Relaxed structures: Lu3Si5 on CdZnTe2(110)

The contact is strained to fit the semiconductor's face, in one or more orientations, and the learned potential PET-MAD chose the terminations. DFT then relaxed each cell, with the semiconductor's middle held.

A periodic cell with two interfaces (Cd20Lu30Si41Te45Zn21), relaxed in r2SCAN:
157
Lattice="4.4678 6.3763 0 -8.9355 6.3763 0 -2.2492 3.7563 47.4859" pbc="T T T"
Zn -4.468 6.376 1.117
Zn 0 6.376 1.117
Te -6.702 7.841 1.117
Te -2.234 7.841 1.117
Te 2.234 7.841 1.117
Zn -4.468 12.753 1.117
Cd -2.234 3.188 3.351
Te -4.468 4.912 3.351
Te 0 4.912 3.351
Cd -6.702 9.565 3.351
Cd -2.234 9.564 3.351
Te -4.468 11.288 3.351
Zn -4.468 6.376 5.585
Zn 0 6.376 5.585
Te -6.702 7.841 5.585
Te -2.234 7.841 5.585
Te 2.234 7.841 5.585
Zn -4.468 12.753 5.585
Cd -2.22 3.18 7.821
Te -4.458 4.893 7.789
Te 0.007 4.913 7.786
Cd -2.241 9.562 7.815
Te -4.503 11.257 7.811
Cd -6.729 9.519 7.856
Zn 0.036 6.442 9.95
Zn -4.436 6.276 10.049
Te -6.729 7.697 10.024
Te -2.235 7.845 10.063
Te 2.244 7.887 10.098
Zn -4.549 12.691 10.054
Cd -2.15 9.94 11.895
Te -0.008 4.869 12.058
Cd -6.829 9.35 12.248
Cd -2.373 3.256 12.329
Te -4.628 11.172 12.271
Te -4.441 5.138 12.378
Zn 1.113 5.76 14.242
Te -8.025 8.207 14.681
Te 1.481 8.4 14.871
Zn -4.775 11.991 14.873
Te -4.109 8.055 15.366
Zn -6.636 10.36 15.614
Te -1.839 11.075 15.834
Te -1.134 5.68 15.927
Lu -0.725 2.988 17.074
Lu -1.441 8.401 17.116
Lu -3.734 5.273 17.202
Lu 1.599 6.341 17.166
Lu -6.524 7.382 17.197
Lu -4.278 10.449 17.402
Si -7.023 10.038 18.121
Si -4.71 13.167 18.125
Si 1.13 8.995 18.174
Si -3.96 7.832 18.327
Si -2.149 6.538 19.186
Si -0.637 10.229 19.215
Si 0.249 4.825 19.357
Si -3.072 12.024 19.418
Si 2.687 7.877 19.479
Si -5.525 8.956 19.575
Lu -8.13 8.426 20.389
Lu -5.885 11.615 20.386
Lu -2.154 4.082 20.569
Lu -5.148 6.367 20.609
Lu 0.149 7.369 20.571
Lu -2.981 9.478 20.61
Si -2.519 6.815 21.497
Si -0.304 10.013 21.515
Si 0.722 4.502 21.744
Si -3.563 12.353 21.795
Si 3.067 7.611 21.919
Si -5.958 9.264 21.979
Si -0.991 5.723 22.789
Si -4.099 7.944 22.782
Si 1.264 8.896 22.775
Si -1.839 11.114 22.785
Lu -3.638 5.228 23.73
Lu -1.414 8.411 23.724
Lu -0.74 3.185 23.937
Lu 1.464 6.332 23.937
Lu -6.548 7.287 23.938
Lu -4.305 10.498 23.934
Si -4.774 13.213 24.479
Si -6.998 10.013 24.577
Si 0.919 9.144 25.141
Si -1.524 10.889 25.141
Si -1.321 5.957 25.19
Si -3.727 7.679 25.189
Si 2.69 7.88 26.027
Si -3.298 12.154 26.028
Si 0.461 4.687 26.12
Si -5.519 8.96 26.058
Lu -5.866 11.636 27.043
Lu -8.132 8.39 27.057
Lu 0.193 7.316 27.247
Lu -2.999 9.596 27.239
Lu -2.078 4.069 27.255
Lu -5.279 6.347 27.253
Si -2.546 6.842 27.733
Si -0.309 10.008 27.92
Si -5.713 9.122 28.406
Si -6.071 14.12 28.447
Si -8.189 10.874 28.518
Si -3.498 12.268 28.484
Si -1.065 5.785 29.276
Si -3.962 7.872 29.354
Si 1.152 8.972 29.529
Si -1.767 11.044 29.485
Lu -3.652 5.277 30.204
Lu -1.44 8.394 30.33
Lu -6.476 7.325 30.505
Si -4.65 13.106 30.455
Lu -9.62 9.496 30.607
Lu -7.408 12.69 30.629
Lu -4.28 10.401 30.659
Te -1.163 5.804 31.944
Te -6.89 9.861 32.085
Cd -4.588 6.689 32.829
Te -2.747 9.128 32.919
Zn -4.443 12.97 32.879
Te -6.537 14.643 33.057
Te -0.283 5.364 35.1
Cd -6.756 10.444 35.111
Te -4.363 5.141 35.226
Zn -2.18 10.235 35.245
Te -4.29 11.852 35.221
Zn -2.183 3.559 35.267
Cd -4.445 6.918 37.407
Cd -0.115 6.905 37.439
Te -6.652 8.703 37.409
Te -2.273 8.71 37.435
Te 2.154 8.599 37.527
Cd -4.456 13.447 37.535
Zn -2.27 3.767 39.69
Te -4.49 5.236 39.672
Zn -6.696 10.136 39.662
Zn -2.245 10.137 39.676
Te -8.957 11.574 39.672
Te -4.469 11.611 39.669
Cd -4.483 6.945 41.901
Cd -0.015 6.945 41.901
Te -6.717 8.668 41.901
Te -2.249 8.668 41.901
Cd -4.483 13.321 41.901
Te -6.717 15.044 41.901
Zn -2.249 3.756 44.135
Te -4.483 5.221 44.135
Zn -6.717 10.133 44.135
Zn -2.249 10.133 44.135
Te -8.951 11.597 44.135
Te -4.483 11.597 44.135
Cd -4.483 6.945 46.369
Cd -0.015 6.945 46.369
Te -6.717 8.668 46.369
Te -2.249 8.668 46.369
Cd -4.483 13.321 46.369
Te -6.717 15.044 46.369

A periodic cell with two interfaces (Cd18Lu23Si31Te40Zn17), relaxed in r2SCAN:
129
Lattice="0 6.3763 0 -13.4033 0 0 4.7775 -2.0595 40.4343" pbc="T T T"
Zn -8.935 0 1.117
Zn -4.468 0 1.117
Zn 0 0 1.117
Te -11.169 1.464 1.117
Te -6.702 1.464 1.117
Te -2.234 1.464 1.117
Cd -11.169 3.188 3.351
Cd -6.702 3.188 3.351
Cd -2.234 3.188 3.351
Te -8.935 4.912 3.351
Te -4.468 4.912 3.351
Te 0 4.912 3.351
Zn -8.935 0 5.585
Zn -4.468 0 5.585
Zn 0 0 5.585
Te -11.169 1.464 5.585
Te -6.702 1.464 5.585
Te -2.234 1.464 5.585
Te -9.013 4.849 7.708
Te -4.397 4.793 7.708
Cd -6.741 3.241 7.788
Cd -11.231 3.058 7.925
Cd -2.113 3.089 7.905
Te 0.011 4.92 7.859
Zn -4.409 0.299 9.445
Zn -8.977 0.036 9.81
Te -6.666 1.431 9.99
Zn -0.03 0.035 10.081
Te -11.175 1.47 10.246
Te -2.304 1.541 10.279
Te -8.675 4.553 11.75
Te -0.511 4.847 12.315
Cd -11.217 3.995 12.744
Cd -6.309 1.479 12.844
Cd -2.776 3.139 13.007
Te -5.129 4.963 13.639
Lu -9.242 0.362 13.75
Te 1.465 1.514 14.021
Lu -1.191 0.423 14.526
Lu -7.652 3.725 14.575
Si -3.564 1.699 15.02
Si -10.252 4.706 15.273
Lu -6.131 0.681 15.729
Lu 0.524 3.871 15.69
Si -8.82 1.695 16.163
Si -2.105 4.802 16.162
Si -8.435 -0.69 16.424
Si -1.749 2.455 16.425
Lu -4.529 3.658 16.816
Lu -11.215 0.48 16.863
Si -0.55 -0.122 17.245
Si -7.229 3.06 17.3
Lu -3.265 0.476 17.771
Lu -9.929 3.691 17.87
Si -6.09 -0.767 18.138
Si 0.634 2.469 18.13
Si -5.739 1.603 18.441
Si 0.922 4.828 18.425
Lu -1.694 3.917 18.916
Lu -8.377 0.748 18.956
Si -11.023 1.639 19.533
Si -4.324 4.794 19.524
Si -10.696 -0.711 19.728
Si -3.944 2.43 19.81
Lu -0.134 0.532 20.12
Lu -6.799 3.626 20.186
Si -2.876 -0.017 20.559
Si -9.548 3.127 20.666
Lu -5.597 0.457 21.085
Lu 1.129 3.746 21.095
Si -8.399 -0.749 21.433
Si -1.707 2.487 21.471
Si -1.455 4.821 21.635
Si -8.129 1.594 21.828
Lu -10.731 0.584 22.203
Lu -4.037 3.917 22.307
Si 0.097 -0.488 22.934
Si 0.199 1.798 22.905
Si -6.706 4.864 22.907
Si -6.359 2.516 23.042
Lu -2.476 0.532 23.313
Lu -9.171 3.747 23.455
Si -5.101 -0.182 23.93
Si 1.677 4.588 23.904
Lu -1.126 3.724 24.259
Si 2.091 2.123 24.514
Lu -7.731 0.582 24.621
Si -10.395 -0.206 24.997
Si -3.436 -1.283 25.21
Te -3.564 2.458 25.47
Lu -6.113 4.058 25.6
Lu 0.405 -0.066 26.035
Te -8.767 2.795 26.288
Te 0.557 2.802 26.605
Te -6.705 -0.328 27.662
Te -1.762 -0.584 28.042
Te 2.435 -0.43 28.305
Zn -8.725 4.545 28.368
Zn 0.319 4.599 28.974
Cd -6.254 1.152 30.237
Te -4.155 2.965 30.158
Cd -2.091 1.112 30.307
Te -8.54 2.909 30.437
Cd 2.605 1.288 30.547
Te 0.238 2.747 30.716
Te -6.349 -0.556 32.533
Zn -4.179 4.175 32.497
Te -1.997 -0.585 32.605
Te 2.57 -0.6 32.651
Zn -8.559 4.363 32.651
Zn 0.26 4.432 32.733
Cd -6.392 1.129 34.85
Cd -1.924 1.129 34.85
Cd 2.544 1.129 34.85
Te -8.626 2.852 34.85
Te -4.158 2.852 34.85
Te 0.31 2.852 34.85
Te -6.392 -0.595 37.083
Te -1.924 -0.595 37.083
Te 2.544 -0.595 37.083
Zn -8.626 4.317 37.083
Zn -4.158 4.317 37.083
Zn 0.31 4.317 37.083
Cd -6.392 1.129 39.317
Cd -1.924 1.129 39.317
Cd 2.544 1.129 39.317
Te -8.626 2.852 39.317
Te -4.158 2.852 39.317
Te 0.31 2.852 39.317
